Relaxed surfaces of TiCo3 (P63/mmc)

Miller indices refer to the conventional cell with roughly a = 5.1 Å, c = 4.1 Å. A slab's termination, or an adsorbate's site, needn't be the most stable one. Unless it was free, the lattice is the bulk crystal's, which may come from another functional.

A (0001) slab (18 Co and 6 Ti atoms, net moment 18.4 μB), relaxed in r2SCAN:
24
Lattice="5.036 0 0 -2.518 4.3613 0 0 0 25.2998" pbc="T T F"
Co 1.246 0.719 7.413
Co 3.79 0.719 7.413
Co 2.518 2.923 7.413
Ti 0 2.908 7.468
Ti 2.518 1.454 9.444
Co 0 1.399 9.465
Co -1.306 3.662 9.465
Co 1.306 3.662 9.465
Ti 0 2.908 11.418
Co 1.245 0.719 11.641
Co 3.791 0.719 11.641
Co 2.518 2.924 11.641
Co 0 1.438 13.659
Co -1.273 3.642 13.659
Co 1.273 3.642 13.659
Ti 2.518 1.454 13.882
Co 1.212 0.7 15.835
Co 3.824 0.7 15.835
Co 2.518 2.962 15.835
Ti 0 2.908 15.855
Ti 2.518 1.454 17.832
Co 0 1.439 17.887
Co -1.272 3.642 17.887
Co 1.272 3.642 17.887

A (20-21) slab (36 Co and 12 Ti atoms, net moment 40.2 μB), relaxed in r2SCAN:
48
Lattice="5.036 0 0 2.518 9.5357 0 0 0 24.7951" pbc="T T F"
Ti 5.036 0.409 7.414
Co 2.518 0.692 7.393
Co 3.74 5.233 7.505
Co 6.332 5.233 7.505
Ti 5.036 7.781 7.567
Co 1.287 2.813 7.669
Co 3.749 2.813 7.669
Co 2.518 7.336 7.852
Co 2.518 4.179 9.318
Co 3.737 8.937 9.272
Co 6.335 8.937 9.272
Ti 5.036 4.059 9.409
Ti 2.518 1.532 9.647
Co 5.036 1.59 9.643
Co 3.84 6.44 9.563
Co 6.232 6.44 9.563
Co 2.518 7.978 11.157
Co 1.261 3.173 11.343
Co 3.775 3.173 11.343
Ti 5.036 8.102 11.36
Co 1.2 0.66 11.561
Co 3.836 0.66 11.561
Co 5.036 5.401 11.583
Ti 2.518 5.556 11.588
Ti 2.518 1.985 13.207
Co 5.036 2.139 13.212
Co 3.836 6.881 13.235
Co 6.236 6.881 13.235
Ti 2.518 8.975 13.435
Co 1.261 4.368 13.452
Co 3.775 4.368 13.452
Co 5.036 9.099 13.638
Ti 2.518 6.009 15.148
Co 1.196 1.101 15.232
Co 3.84 1.101 15.232
Co 5.036 5.951 15.152
Ti 5.036 3.482 15.386
Co 2.518 3.362 15.477
Co 3.817 8.14 15.523
Co 6.255 8.14 15.523
Co 2.518 0.205 16.943
Co 1.287 4.728 17.126
Co 3.749 4.728 17.126
Ti 2.518 9.296 17.228
Co 1.296 2.308 17.291
Co 3.74 2.308 17.291
Co 2.518 6.849 17.403
Ti 5.036 7.132 17.381
